Relaxed structures from a DFT study of Pd on S's site in free-standing monolayer PdS2 (pentagonal)

They can include metastable forms and reference structures, such as a clean host or a free molecule. Learned potentials proposed many of the starting structures, and made any amorphous part.

A slab (Pd25S47, charge +2, net moment 2 μB), relaxed in r2SCAN+rVV10:
72
Lattice="16.2222 11.0517 0 -16.2222 11.0517 0 0 0 17" pbc="T T F"
S 13.485 9.536 7.634
S -8.135 15.044 7.641
S -2.72 15.027 7.628
S -1.122 17.791 7.606
S -1.049 1.162 7.741
S 2.672 3.997 7.723
S -1.118 6.738 7.729
S 4.265 6.767 7.711
S 9.679 6.761 7.653
S -13.566 9.52 7.684
S -8.135 9.504 7.7
S -2.719 9.508 7.7
S 2.673 9.526 7.748
S 8.084 9.529 7.712
S -11.952 12.285 7.664
S -6.537 12.27 7.665
S -1.116 12.272 7.692
S -2.705 3.971 7.766
S -6.534 6.737 7.758
S 4.27 12.296 7.769
S 9.701 12.281 7.784
S 8.099 15.035 7.783
S 2.672 15.065 7.806
S 4.251 17.809 7.788
Pd -3.277 17.184 8.247
Pd -0.616 19.935 8.24
Pd 4.831 3.38 8.309
Pd 7.536 6.144 8.306
Pd 10.24 8.899 8.325
Pd -14.093 11.69 8.266
Pd -8.689 11.668 8.311
Pd -3.276 11.666 8.32
Pd -5.984 14.429 8.279
Pd -0.586 14.436 8.34
Pd -0.562 3.358 8.386
Pd -8.689 6.143 8.401
Pd -3.268 6.133 8.382
Pd 2.125 6.143 8.371
Pd -11.407 8.917 8.355
Pd -5.981 8.899 8.352
Pd -0.577 8.9 8.366
Pd 4.829 8.911 8.366
Pd 12.997 11.647 8.413
Pd 2.119 11.676 8.397
Pd 7.54 11.67 8.396
Pd 4.826 14.443 8.431
Pd 10.257 14.422 8.423
Pd 2.097 17.223 8.422
S -10.849 11.071 8.949
S -9.233 13.825 8.937
S -3.833 13.827 8.925
S -5.42 16.579 8.906
S -3.823 19.331 8.904
S 1.591 2.733 9
S -5.413 5.528 9.038
S -0.018 5.522 9.032
S 5.392 5.526 8.952
S -9.252 8.309 9.001
S -3.826 8.297 8.99
S 1.569 8.292 9.023
S 6.985 8.289 8.985
S 10.822 11.027 9.01
S -5.427 11.061 8.957
S -0.039 11.061 9.016
S 5.385 11.056 9.025
S 1.543 13.824 9.047
S -0.073 16.612 8.979
S 1.506 19.421 8.99
S -3.801 2.758 9.054
S 6.981 13.82 9.062
S 5.383 16.596 9.061
Pd 16.101 11.115 9.394

A slab (Pd25S47, charge +1, net moment 1 μB), relaxed in r2SCAN+rVV10:
72
Lattice="16.2222 11.0517 0 -16.2222 11.0517 0 0 0 17" pbc="T T F"
S 13.48 9.539 7.631
S -8.141 15.045 7.646
S -2.715 15.017 7.634
S -1.117 17.78 7.606
S 9.667 6.769 7.653
S -13.555 9.524 7.699
S -8.139 9.495 7.738
S -11.939 12.289 7.674
S -6.54 12.264 7.672
S -1.112 12.268 7.744
S -1.054 1.167 7.78
S -2.704 3.965 7.834
S 2.675 4.007 7.761
S -6.54 6.732 7.821
S -1.118 6.735 7.802
S 4.264 6.772 7.764
S -2.715 9.501 7.755
S 2.675 9.534 7.827
S 8.074 9.536 7.765
S 9.691 12.286 7.842
S 4.256 17.805 7.848
S 4.271 12.3 7.856
S 8.094 15.036 7.869
S 2.678 15.07 7.872
Pd -3.278 17.18 8.238
Pd -0.619 19.928 8.229
Pd 4.835 3.384 8.337
Pd 7.534 6.143 8.33
Pd 10.236 8.9 8.346
Pd -14.077 11.693 8.287
Pd -8.688 11.668 8.331
Pd -5.988 14.427 8.278
Pd -0.557 3.354 8.445
Pd 2.128 6.146 8.435
Pd -11.405 8.92 8.401
Pd -5.985 8.897 8.398
Pd -0.576 8.899 8.436
Pd 4.83 8.912 8.439
Pd 12.994 11.643 8.445
Pd -3.277 11.663 8.355
Pd -0.587 14.436 8.377
Pd -8.692 6.146 8.477
Pd -3.269 6.129 8.45
Pd 2.118 11.683 8.478
Pd 7.535 11.672 8.472
Pd 4.826 14.447 8.518
Pd 10.255 14.42 8.497
Pd 2.096 17.229 8.476
S -3.841 13.829 8.939
S -5.422 16.579 8.898
S -3.824 19.324 8.898
S 1.602 2.732 9.04
S 5.396 5.525 9.005
S -3.834 8.296 9.049
S 6.988 8.28 9.039
S -10.844 11.082 8.985
S -5.432 11.065 8.983
S -9.228 13.826 8.954
S -0.081 16.616 9.007
S 1.494 19.441 9.006
S -3.801 2.746 9.121
S -5.413 5.527 9.11
S -0.011 5.516 9.1
S -9.253 8.317 9.064
S 1.569 8.293 9.101
S 10.823 11.021 9.056
S -0.041 11.061 9.082
S 5.386 11.054 9.117
S 1.536 13.835 9.116
S 5.381 16.604 9.146
S 6.979 13.818 9.154
Pd 16.123 11.085 9.394

A slab (Pd25S47), relaxed in r2SCAN+rVV10:
72
Lattice="16.2222 11.0517 0 -16.2222 11.0517 0 0 0 17" pbc="T T F"
S 13.471 9.531 7.64
S -1.126 17.776 7.633
S 9.666 6.766 7.695
S -13.551 9.526 7.7
S -11.934 12.292 7.695
S -6.536 12.264 7.728
S -8.136 15.047 7.698
S -2.721 15.012 7.684
S -1.075 1.181 7.759
S -2.711 3.966 7.84
S 2.68 4.011 7.772
S -1.126 6.742 7.828
S 4.266 6.775 7.786
S -8.131 9.501 7.779
S -2.722 9.501 7.801
S 2.676 9.535 7.847
S 8.08 9.539 7.8
S -1.121 12.269 7.79
S -6.536 6.733 7.851
S 4.271 12.299 7.873
S 9.691 12.282 7.855
S 8.101 15.042 7.887
S 2.678 15.071 7.886
S 4.257 17.807 7.854
Pd -0.624 19.928 8.237
Pd -14.074 11.695 8.293
Pd -5.987 14.429 8.34
Pd -3.282 17.179 8.282
Pd -0.561 3.357 8.446
Pd 4.834 3.387 8.367
Pd 7.533 6.145 8.374
Pd -11.406 8.921 8.416
Pd -5.984 8.898 8.449
Pd 10.237 8.902 8.385
Pd 12.987 11.645 8.445
Pd -8.688 11.67 8.377
Pd -3.28 11.663 8.411
Pd -0.588 14.436 8.414
Pd -8.69 6.148 8.502
Pd -3.271 6.129 8.479
Pd 2.128 6.147 8.454
Pd -0.577 8.9 8.47
Pd 4.829 8.915 8.466
Pd 2.119 11.684 8.503
Pd 7.537 11.675 8.5
Pd 4.826 14.448 8.531
Pd 10.256 14.42 8.518
Pd 2.097 17.232 8.489
S -3.823 19.327 8.934
S 1.595 2.733 9.048
S 5.393 5.529 9.042
S -10.847 11.081 9.015
S -9.236 13.827 9.001
S -3.842 13.828 9.003
S -5.422 16.584 8.957
S -0.075 16.617 9.031
S 1.491 19.447 9.01
S -3.801 2.743 9.142
S -0.01 5.513 9.112
S -9.258 8.317 9.093
S -3.835 8.291 9.104
S 1.568 8.294 9.127
S 6.984 8.285 9.074
S 10.823 11.027 9.097
S -5.433 11.065 9.052
S -0.036 11.06 9.116
S 5.388 11.058 9.144
S 1.54 13.839 9.144
S -5.412 5.524 9.151
S 6.978 13.823 9.171
S 5.381 16.606 9.161
Pd 16.111 11.098 9.367

A slab (Pd25S47), relaxed in r2SCAN+rVV10:
72
Lattice="16.2222 11.0517 0 -16.2222 11.0517 0 0 0 17" pbc="T T F"
S -1.156 17.768 7.41
S 9.674 6.765 7.48
S -13.501 9.552 7.507
S -11.905 12.316 7.504
S -8.122 15.044 7.485
S -2.728 14.998 7.488
S 4.261 6.765 7.612
S 8.079 9.559 7.602
S -6.513 12.24 7.562
S -1.123 12.25 7.64
S 2.654 3.98 7.723
S -8.109 9.476 7.682
S -2.724 9.457 7.741
S 2.663 9.538 7.69
S 4.264 12.318 7.719
S 13.468 9.643 7.767
S 9.707 12.315 7.808
S 2.672 15.098 7.776
S 4.27 17.807 7.783
S -6.503 6.704 7.872
S -1.145 6.676 7.882
S 8.122 15.05 7.85
Pd -5.98 14.419 8.143
Pd -3.296 17.169 8.092
Pd -0.652 19.883 8.102
Pd 4.853 3.395 8.204
S -2.663 3.858 8.235
Pd 7.542 6.146 8.159
Pd 10.219 8.893 8.225
Pd -14.002 11.681 8.222
Pd -8.666 11.666 8.212
Pd -0.597 14.434 8.239
Pd -11.386 8.93 8.291
Pd 4.824 8.914 8.275
Pd -3.275 11.647 8.283
Pd 2.116 11.691 8.349
Pd 2.149 6.139 8.362
Pd -5.973 8.887 8.4
Pd -0.574 8.874 8.398
Pd 7.531 11.681 8.354
Pd 4.818 14.457 8.422
Pd 2.099 17.255 8.403
Pd -8.684 6.149 8.466
Pd -3.265 6.084 8.624
Pd 10.237 14.417 8.607
S -10.826 11.106 8.841
S -9.21 13.835 8.802
S -3.839 13.827 8.825
S -5.437 16.577 8.757
S -0.108 16.63 8.838
S -3.869 19.283 8.841
S 1.483 19.518 8.816
Pd -0.496 3.305 8.882
S 5.414 5.539 8.863
S 6.985 8.286 8.859
S -5.428 11.074 8.933
Pd 12.954 11.612 8.878
S -9.253 8.332 9.018
S 1.594 8.301 9.006
S -0.031 11.055 8.972
S 5.381 11.052 8.967
S 1.519 13.845 8.999
S 1.727 2.701 9.117
S -3.833 8.292 9.09
S 10.743 10.988 9.051
S 6.957 13.81 9.072
S 5.381 16.603 9.092
S 0.062 5.522 9.151
S -5.439 5.529 9.255
S -1.094 1.155 9.524
S -3.913 2.727 9.478
Pd 0.38 21.614 9.59

A slab (Pd25S47), relaxed in HSE06:
72
Lattice="16.2796 11.0471 0 -16.2796 11.0471 0 0 0 17" pbc="T T F"
S 9.701 6.759 7.606
S 13.542 9.525 7.623
S -12.004 12.276 7.643
S -6.573 12.259 7.625
S -8.158 15.037 7.605
S -2.723 15.019 7.597
S -1.133 17.788 7.598
S 2.694 3.999 7.688
S -6.567 6.728 7.734
S -1.136 6.733 7.707
S 4.277 6.763 7.668
S -13.6 9.52 7.685
S -8.159 9.497 7.681
S -2.726 9.497 7.67
S 2.696 9.527 7.707
S 8.121 9.529 7.684
S -1.134 12.27 7.663
S 4.283 12.292 7.739
S 9.722 12.274 7.745
S -1.065 1.156 7.755
S -2.706 3.954 7.754
S 8.137 15.033 7.768
S 2.697 15.064 7.77
S 4.268 17.8 7.772
Pd -6.009 14.421 8.226
Pd -3.293 17.178 8.204
Pd -0.616 19.93 8.23
Pd 4.849 3.383 8.267
Pd -3.281 6.124 8.346
Pd 2.137 6.146 8.324
Pd 7.561 6.141 8.255
Pd -11.444 8.914 8.338
Pd -6.005 8.894 8.314
Pd -0.58 8.897 8.318
Pd 4.847 8.908 8.32
Pd 10.273 8.898 8.28
Pd -14.138 11.69 8.271
Pd -8.722 11.664 8.27
Pd -3.291 11.659 8.271
Pd 2.13 11.676 8.347
Pd -0.588 14.43 8.293
Pd -0.557 3.357 8.367
Pd -8.718 6.142 8.378
Pd 13.028 11.639 8.376
Pd 7.565 11.668 8.36
Pd 4.847 14.438 8.394
Pd 10.291 14.415 8.392
Pd 2.112 17.215 8.393
S -5.438 16.573 8.84
S 5.419 5.53 8.902
S -3.854 8.289 8.94
S 7 8.284 8.923
S -10.875 11.075 8.917
S -5.442 11.058 8.901
S -0.026 11.055 8.942
S -9.275 13.822 8.877
S -3.862 13.819 8.865
S -0.058 16.598 8.927
S -3.855 19.319 8.856
S -3.83 2.749 9.023
S 1.6 2.755 8.962
S -5.425 5.526 9.001
S -0.003 5.525 8.973
S -9.289 8.308 8.967
S 1.568 8.297 8.958
S 10.855 11.027 8.972
S 5.413 11.052 8.977
S 1.545 13.825 8.986
S 6.998 13.814 9.016
S 5.414 16.59 9.026
S 1.511 19.408 8.958
Pd 16.158 11.115 9.403

A slab (Pd25S47), relaxed in HSE06:
72
Lattice="16.2796 11.0471 0 -16.2796 11.0471 0 0 0 17" pbc="T T F"
S 9.702 6.761 7.438
S -8.147 15.039 7.441
S -1.159 17.764 7.402
S -13.557 9.549 7.519
S -6.549 12.237 7.514
S -11.974 12.305 7.49
S -2.729 14.999 7.453
S 4.269 6.762 7.562
S -8.138 9.473 7.641
S 2.68 9.537 7.631
S 8.115 9.555 7.555
S -1.136 12.252 7.586
S 2.666 3.976 7.694
S -2.731 9.458 7.68
S 13.521 9.623 7.742
S 4.274 12.316 7.669
S 2.687 15.099 7.745
S -6.537 6.7 7.829
S -1.158 6.679 7.815
S 9.734 12.312 7.761
S 8.158 15.046 7.811
S 4.275 17.798 7.763
Pd -3.308 17.165 8.047
Pd 7.567 6.145 8.095
Pd -6.005 14.415 8.081
Pd -0.649 19.879 8.09
Pd 4.863 3.395 8.153
S -2.668 3.866 8.18
Pd 4.84 8.913 8.204
Pd 10.253 8.89 8.166
Pd -3.289 11.646 8.211
Pd -14.066 11.68 8.219
Pd -8.701 11.662 8.153
Pd -0.599 14.429 8.186
Pd 2.153 6.143 8.294
Pd -11.43 8.926 8.255
Pd -5.997 8.885 8.331
Pd -0.579 8.875 8.316
Pd 2.125 11.689 8.278
Pd 7.558 11.678 8.289
Pd -8.715 6.147 8.413
Pd 4.836 14.453 8.367
Pd 2.106 17.247 8.373
Pd 10.277 14.415 8.546
Pd -3.278 6.088 8.55
S -9.254 13.831 8.723
S -3.864 13.821 8.745
S -5.453 16.571 8.682
Pd -0.501 3.315 8.819
S 5.437 5.541 8.781
S 6.999 8.286 8.774
S -10.859 11.102 8.781
S -5.441 11.071 8.845
Pd 13.001 11.612 8.805
S -0.099 16.617 8.791
S -3.897 19.275 8.782
S 1.485 19.508 8.798
S -9.292 8.33 8.947
S 1.587 8.305 8.911
S -0.024 11.053 8.878
S 5.406 11.05 8.879
S 1.52 13.838 8.924
S -3.854 8.294 8.996
S 10.79 10.988 8.967
S 6.977 13.806 8.995
S 5.409 16.595 9.031
S 1.717 2.722 9.075
S 0.061 5.535 9.056
S -5.449 5.531 9.178
S -3.923 2.731 9.393
S -1.109 1.167 9.456
Pd 0.362 21.615 9.598

A slab (Pd25S47, charge -1, net moment 1 μB), relaxed in r2SCAN+rVV10:
72
Lattice="16.2222 11.0517 0 -16.2222 11.0517 0 0 0 17" pbc="T T F"
S -1.236 1.295 7.589
S 13.517 9.535 7.826
S -11.888 12.301 7.83
S -2.764 4.027 7.893
S 2.679 4.005 7.937
S 9.671 6.765 7.94
S -13.546 9.495 7.915
S -8.127 15.052 7.938
S -1.123 17.771 7.913
S -6.547 6.753 8.039
S -1.129 6.767 8.003
S 4.27 6.773 8.024
S -8.127 9.509 7.996
S -2.722 9.519 8.045
S 8.076 9.537 8.036
S -6.521 12.28 7.962
S 9.67 12.279 8.046
S -2.709 15.021 7.969
S 2.676 9.527 8.106
S -1.116 12.273 8.065
S 4.266 12.288 8.141
S 2.679 15.042 8.128
S 8.074 15.043 8.081
S 4.249 17.809 8.079
Pd -0.614 3.369 8.447
Pd -14.041 11.669 8.42
Pd 12.954 11.681 8.512
Pd -3.278 17.19 8.543
Pd -0.576 19.938 8.476
Pd 4.835 3.387 8.562
Pd 2.122 6.131 8.645
Pd 7.534 6.145 8.615
Pd -3.28 6.151 8.643
Pd -11.396 8.923 8.623
Pd 10.246 8.909 8.595
Pd -8.677 11.675 8.593
Pd -5.983 14.44 8.599
Pd -8.695 6.151 8.703
Pd -5.984 8.91 8.667
Pd -0.58 8.902 8.705
Pd 4.829 8.908 8.72
Pd -3.279 11.672 8.672
Pd 7.532 11.675 8.733
Pd -0.58 14.435 8.701
Pd 10.24 14.431 8.667
Pd 2.09 17.217 8.717
Pd 2.115 11.671 8.774
Pd 4.828 14.439 8.773
S 1.514 2.686 9.126
S -3.801 19.363 9.137
S -3.803 2.771 9.211
S -0.024 5.477 9.241
S -10.845 11.096 9.187
S -9.243 13.827 9.223
S -5.426 16.598 9.222
Pd -0.217 0.234 9.269
S -5.415 5.526 9.31
S 5.389 5.52 9.276
S -9.25 8.321 9.308
S -3.839 8.299 9.333
S 6.988 8.281 9.317
S 10.837 11.042 9.282
S -5.436 11.07 9.29
S -3.842 13.836 9.278
S -0.071 16.614 9.306
S 1.529 19.426 9.254
S 1.559 8.265 9.358
S -0.038 11.05 9.384
S 5.393 11.05 9.406
S 1.554 13.828 9.411
S 6.986 13.828 9.399
S 5.382 16.608 9.377

A slab (Pd25S47, charge -1, net moment 1 μB), relaxed in r2SCAN+rVV10:
72
Lattice="16.2222 11.0517 0 -16.2222 11.0517 0 0 0 17" pbc="T T F"
S -1.177 17.708 7.335
S 9.661 6.754 7.52
S -2.735 14.972 7.517
S -13.47 9.593 7.601
S -11.896 12.346 7.648
S -8.13 15.047 7.592
S 8.067 9.566 7.652
S 13.484 9.705 7.719
S -6.511 12.241 7.662
S -1.131 12.223 7.702
S 4.258 6.755 7.761
S -8.101 9.481 7.793
S 2.661 9.526 7.789
S 4.261 12.314 7.767
S 2.675 15.091 7.77
S 4.272 17.841 7.799
S 2.643 3.978 7.925
S -2.722 9.447 7.86
S 9.708 12.319 7.855
S 8.126 15.057 7.898
S -6.496 6.712 7.969
S -1.137 6.675 8.032
Pd -0.666 19.846 7.991
Pd -3.299 17.15 8.067
Pd 10.217 8.893 8.225
Pd -5.981 14.425 8.226
Pd 7.542 6.154 8.256
Pd -8.659 11.669 8.327
Pd -0.593 14.416 8.265
Pd 4.855 3.409 8.373
S -2.657 3.868 8.369
Pd -11.366 8.947 8.373
Pd 4.825 8.916 8.372
Pd -3.278 11.639 8.373
Pd -13.994 11.696 8.373
Pd 2.116 11.69 8.407
Pd 7.53 11.69 8.405
Pd 4.818 14.464 8.441
Pd 2.093 17.259 8.359
Pd 2.148 6.145 8.532
Pd -8.682 6.151 8.529
Pd -5.967 8.893 8.511
Pd -0.571 8.876 8.523
Pd 10.236 14.416 8.671
Pd -3.266 6.086 8.754
S -5.435 16.593 8.81
S -0.115 16.618 8.781
S -3.845 19.302 8.758
S 1.461 19.537 8.818
S 6.994 8.301 8.935
Pd 12.967 11.621 8.931
S -9.2 13.837 8.924
S -3.836 13.83 8.888
S 5.429 5.556 9.018
S -10.816 11.116 8.965
S -5.428 11.082 9.041
S 5.382 11.063 9.027
S 1.532 13.857 9.018
Pd -0.506 3.322 9.064
S -9.243 8.323 9.115
S 1.597 8.317 9.136
S 10.754 10.973 9.073
S -0.028 11.063 9.054
S 6.953 13.821 9.114
S 5.364 16.612 9.106
S -3.834 8.294 9.216
S 1.707 2.689 9.312
S 0.063 5.535 9.32
S -5.447 5.521 9.35
S -3.931 2.718 9.567
Pd 0.314 21.571 9.563
S -1.115 1.168 9.665

A slab (Pd25S47, charge -1, net moment 1 μB), relaxed in HSE06:
72
Lattice="16.2796 11.0471 0 -16.2796 11.0471 0 0 0 17" pbc="T T F"
S -1.201 17.632 7.356
S 9.676 6.742 7.658
S -13.484 9.616 7.657
S 13.494 9.691 7.734
S -2.74 14.952 7.668
S 8.083 9.56 7.789
S -6.536 12.239 7.84
S -11.926 12.358 7.777
S -8.152 15.041 7.766
S 4.268 6.755 7.946
S -8.12 9.481 7.948
S -1.145 12.215 7.878
S 4.263 12.308 7.917
S 2.688 15.092 7.908
S 4.28 17.832 7.907
Pd -0.692 19.824 7.907
S -2.727 9.45 8.042
S 2.672 9.525 7.971
S 9.717 12.319 7.96
S 8.156 15.059 8.034
S 2.668 3.98 8.091
S -6.529 6.714 8.127
Pd -3.318 17.138 8.146
S -1.145 6.686 8.188
Pd 10.243 8.889 8.31
Pd 7.565 6.153 8.407
Pd -6.001 14.424 8.38
Pd -0.592 14.41 8.388
Pd 2.092 17.266 8.435
Pd 4.878 3.414 8.527
S -2.665 3.886 8.464
Pd -11.414 8.948 8.467
Pd 4.839 8.917 8.529
Pd -3.291 11.638 8.54
Pd -14.032 11.696 8.471
Pd -8.687 11.665 8.468
Pd 7.549 11.691 8.522
Pd 2.122 11.694 8.559
Pd 4.83 14.463 8.56
Pd 2.154 6.145 8.687
Pd -8.719 6.155 8.654
Pd -5.991 8.892 8.664
Pd -0.575 8.879 8.684
Pd 10.271 14.411 8.772
S -0.12 16.625 8.829
S -3.867 19.304 8.788
S 1.442 19.539 8.76
Pd -3.279 6.089 8.881
Pd 13.009 11.619 8.941
S -5.441 16.598 8.913
S -3.855 13.831 9.025
Pd -0.513 3.319 9.135
S 7.011 8.306 9.061
S 10.8 10.974 9.119
S -10.849 11.111 9.056
S 5.406 11.071 9.149
S -9.238 13.831 9.062
S 1.529 13.866 9.133
S 5.455 5.559 9.17
S -9.296 8.324 9.221
S -5.441 11.079 9.186
S -0.019 11.066 9.2
S 6.967 13.823 9.214
S 5.379 16.615 9.197
S 1.591 8.314 9.281
S 1.69 2.684 9.419
S 0.061 5.531 9.431
S -3.859 8.29 9.353
S -5.456 5.511 9.458
S -1.117 1.15 9.644
S -3.937 2.708 9.616
Pd 0.291 21.523 9.56

A slab (Pd25S47, charge -2, net moment 2 μB), relaxed in r2SCAN+rVV10:
72
Lattice="16.2222 11.0517 0 -16.2222 11.0517 0 0 0 17" pbc="T T F"
S -1.237 17.564 7.421
S 13.372 9.587 7.48
S -13.412 9.584 7.584
S -11.747 12.404 7.731
Pd -0.741 19.772 7.792
S 9.628 6.731 7.912
S -2.764 14.911 7.905
S -1.065 1.212 8.018
S 2.712 4.048 8.048
S 8.03 9.547 8.049
S -8.119 15.05 8.032
S 4.263 17.839 8.009
S -8.083 9.503 8.117
S -6.482 12.262 8.105
S 9.653 12.292 8.052
S 2.667 15.074 8.124
S -2.705 3.991 8.164
S -6.508 6.742 8.224
S 4.282 6.789 8.183
Pd -13.909 11.738 8.208
S -1.134 12.212 8.182
S 4.247 12.301 8.207
S 8.097 15.06 8.166
S -1.113 6.753 8.272
S -2.718 9.481 8.282
S 2.664 9.529 8.266
Pd -3.333 17.123 8.301
Pd 10.211 8.89 8.493
Pd -11.372 8.954 8.53
Pd 12.976 11.638 8.546
Pd 2.054 17.301 8.544
Pd 4.88 3.427 8.644
Pd -0.6 14.418 8.639
Pd -0.55 3.365 8.712
Pd 7.53 6.15 8.699
Pd -8.645 11.676 8.682
Pd -5.975 14.438 8.688
S 1.369 19.638 8.739
Pd 2.146 6.147 8.829
Pd -8.69 6.161 8.79
Pd 4.83 8.928 8.844
Pd -3.285 11.646 8.849
Pd 7.523 11.69 8.77
Pd 10.252 14.404 8.778
Pd 4.812 14.468 8.789
S -3.802 19.332 8.822
Pd -3.263 6.117 8.898
Pd -5.966 8.895 8.867
Pd -0.568 8.896 8.938
Pd 2.1 11.696 8.878
S -0.162 16.665 8.983
S -10.847 11.13 9.128
Pd 0.159 21.747 9.081
S 1.612 2.65 9.184
S 10.834 10.993 9.203
S -5.418 16.623 9.209
S -9.218 13.828 9.326
S -3.806 2.685 9.374
S 5.406 5.543 9.439
S -9.276 8.334 9.376
S 7.003 8.3 9.385
S -3.83 13.843 9.36
S 6.969 13.845 9.442
S 1.528 13.888 9.408
S 5.346 16.648 9.354
S -5.411 5.479 9.498
S 0.027 5.472 9.485
S -5.437 11.067 9.483
S 5.392 11.086 9.479
S -3.838 8.272 9.579
S 1.585 8.278 9.559
S -0.037 11.07 9.553

A slab (Pd25S47, charge -2), relaxed in r2SCAN+rVV10:
72
Lattice="16.2222 11.0517 0 -16.2222 11.0517 0 0 0 17" pbc="T T F"
S -1.833 1.401 7.174
S -13.354 9.441 7.723
S 13.427 9.594 7.946
S -11.598 12.326 7.859
S -2.949 4.085 7.984
S 2.7 3.923 8.058
S -1.185 6.761 8.14
S -1.184 17.836 8.079
Pd -0.058 0.564 8.167
Pd -0.792 3.281 8.183
Pd -13.75 11.606 8.224
S 4.312 17.776 8.22
S 4.284 6.739 8.318
S -1.123 12.278 8.338
S -2.722 15.046 8.265
S 2.703 15.021 8.325
S -8.096 15.058 8.342
S 9.656 6.78 8.363
S -8.08 9.506 8.39
S -2.751 9.526 8.353
S 2.673 9.494 8.377
S -6.47 12.298 8.363
Pd -0.592 20.085 8.36
S -6.559 6.764 8.457
S 8.055 9.537 8.515
S 4.273 12.263 8.47
S 9.618 12.271 8.528
S 8.043 15.035 8.508
Pd 12.788 11.722 8.649
Pd -11.328 8.894 8.738
Pd 2.104 17.241 8.744
Pd 4.869 3.361 8.799
Pd 2.101 6.043 8.752
Pd -3.28 17.227 8.832
Pd -3.3 6.164 8.904
Pd -0.594 8.867 8.916
Pd -0.57 14.459 8.914
S 1.343 2.374 8.986
Pd 7.521 6.136 9.025
Pd 10.24 8.922 9.013
Pd 2.106 11.649 9.034
Pd -8.62 11.671 8.963
Pd -3.259 11.683 9.011
Pd -5.949 14.461 9.002
S 1.553 19.508 9.015
Pd -8.71 6.153 9.091
Pd -5.957 8.915 9.08
Pd 4.798 8.876 9.069
Pd 4.813 14.43 9.088
Pd 10.21 14.443 9.071
S -0.048 5.305 9.155
Pd 7.487 11.669 9.199
S -10.82 11.085 9.342
S -3.8 2.809 9.425
S -0.037 16.676 9.401
S -3.755 19.416 9.384
S 1.52 8.168 9.536
S 5.347 5.485 9.612
S -0.039 11.016 9.623
S -9.243 13.821 9.587
S 1.552 13.837 9.617
S -3.791 13.859 9.63
S -5.397 16.626 9.617
S -5.401 5.53 9.69
S -9.258 8.327 9.664
S -3.796 8.301 9.695
S 6.936 8.252 9.742
S 10.829 11.044 9.736
S -5.394 11.081 9.69
S 5.327 16.621 9.654
S 5.329 11.025 9.793
S 6.935 13.834 9.826

A slab (Pd25S47, charge -2, net moment 2 μB), relaxed in r2SCAN+rVV10:
72
Lattice="16.2222 11.0517 0 -16.2222 11.0517 0 0 0 17" pbc="T T F"
S -1.246 17.578 7.398
S 13.364 9.606 7.466
S -13.422 9.606 7.569
S -11.76 12.424 7.738
Pd -0.751 19.788 7.767
S 9.614 6.744 7.895
S -2.771 14.92 7.891
S -1.071 1.227 8.031
S 8.016 9.56 8.043
S 9.644 12.306 8.044
S -8.131 15.063 8.027
S 4.254 17.853 7.986
S 2.699 4.064 8.08
S -8.089 9.516 8.108
S -6.489 12.273 8.101
S 2.658 15.083 8.111
S -2.71 4.005 8.191
S -6.513 6.755 8.227
S 4.268 6.8 8.214
Pd -13.921 11.754 8.216
S -1.141 12.22 8.193
S 4.235 12.309 8.213
S 8.09 15.073 8.157
S -1.121 6.764 8.314
S -2.724 9.49 8.308
S 2.652 9.539 8.299
Pd -3.342 17.135 8.277
Pd 10.199 8.902 8.475
Pd -11.382 8.968 8.512
Pd 12.967 11.65 8.547
Pd 2.046 17.313 8.521
Pd -0.608 14.432 8.631
Pd -0.558 3.376 8.743
Pd 4.871 3.441 8.661
Pd 7.522 6.163 8.698
Pd -8.653 11.687 8.674
Pd -5.984 14.451 8.676
S 1.36 19.647 8.713
Pd -8.698 6.174 8.778
Pd 7.515 11.703 8.765
Pd 10.243 14.416 8.779
Pd 4.803 14.48 8.779
S -3.813 19.344 8.801
Pd -3.273 6.129 8.927
Pd 2.136 6.16 8.87
Pd -5.976 8.909 8.873
Pd 4.822 8.941 8.865
Pd -3.295 11.659 8.858
Pd 2.09 11.71 8.896
Pd -0.576 8.909 8.975
S -0.171 16.68 8.961
S -10.855 11.14 9.123
Pd 0.149 21.751 9.08
S 1.604 2.658 9.21
S 10.823 11.003 9.191
S -5.427 16.638 9.188
S -9.222 13.839 9.325
S 5.336 16.662 9.335
S -3.82 2.693 9.385
S -9.288 8.347 9.361
S 7 8.314 9.388
S -3.84 13.859 9.351
S 1.519 13.907 9.406
S 6.96 13.86 9.432
S -5.427 5.49 9.508
S 0.018 5.481 9.527
S 5.405 5.554 9.459
S -5.45 11.083 9.487
S 5.387 11.101 9.486
S -3.853 8.285 9.602
S 1.576 8.292 9.6
S -0.047 11.089 9.575
